Relaxed point defects in Hf3Ge2 (P4/mbm)

Each is one defect in a periodic cell, named by the atoms that it adds and removes. Nearby atoms may have rearranged, and its site needn't be the most stable one. Unless it was free, the lattice is the bulk crystal's, which may come from another functional.

Mg in place of one Ge atom (Ge23Hf36Mg), relaxed in r2SCAN:
60
Lattice="7.1151 7.1151 0 -7.1151 7.1151 0 0 0 11.1098" pbc="T T T"
Ge 0.928 2.621 0
Hf -3.559 3.568 0
Ge -0.937 4.485 0
Ge -4.497 6.176 0
Mg 2.664 6.221 0
Hf -7.105 7.113 0
Hf -0.046 7.122 0
Ge -2.637 8.035 0
Ge 4.47 8.028 0
Ge 0.925 9.739 0
Hf -3.551 10.627 0
Ge -0.934 11.598 0
Hf -1.213 2.344 1.844
Hf -2.357 5.899 1.848
Hf -4.773 8.315 1.848
Hf 1.161 4.719 1.866
Hf 4.849 5.9 1.895
Hf 2.342 8.406 1.895
Hf -1.21 9.462 1.856
Hf 1.211 11.883 1.854
Ge 2.631 6.188 3.64
Ge 0.932 2.621 3.71
Hf -3.559 3.558 3.713
Ge -0.936 4.489 3.71
Ge -4.487 6.186 3.704
Hf -7.115 7.114 3.713
Hf -0.002 7.115 3.697
Ge -2.63 8.043 3.697
Ge 4.495 8.053 3.714
Ge 0.922 9.753 3.729
Hf -3.557 10.671 3.697
Ge -0.92 11.595 3.729
Hf -1.202 2.355 5.555
Hf 1.227 4.785 5.555
Hf -2.348 5.916 5.555
Hf 4.752 5.909 5.555
Hf -4.757 8.325 5.555
Hf 2.351 8.309 5.555
Hf -1.225 9.448 5.555
Hf 1.22 11.893 5.555
Ge 0.932 2.621 7.4
Hf -3.559 3.558 7.396
Ge -0.936 4.489 7.4
Ge -4.487 6.186 7.405
Hf -7.115 7.114 7.396
Hf -0.002 7.115 7.412
Ge -2.63 8.043 7.413
Ge 4.495 8.053 7.395
Ge 0.922 9.753 7.381
Hf -3.557 10.671 7.412
Ge -0.92 11.595 7.381
Ge 2.631 6.188 7.469
Hf 1.161 4.719 9.244
Hf 4.849 5.9 9.215
Hf 2.342 8.406 9.215
Hf -1.213 2.344 9.265
Hf -2.357 5.899 9.262
Hf -4.773 8.315 9.262
Hf -1.21 9.462 9.253
Hf 1.211 11.883 9.256
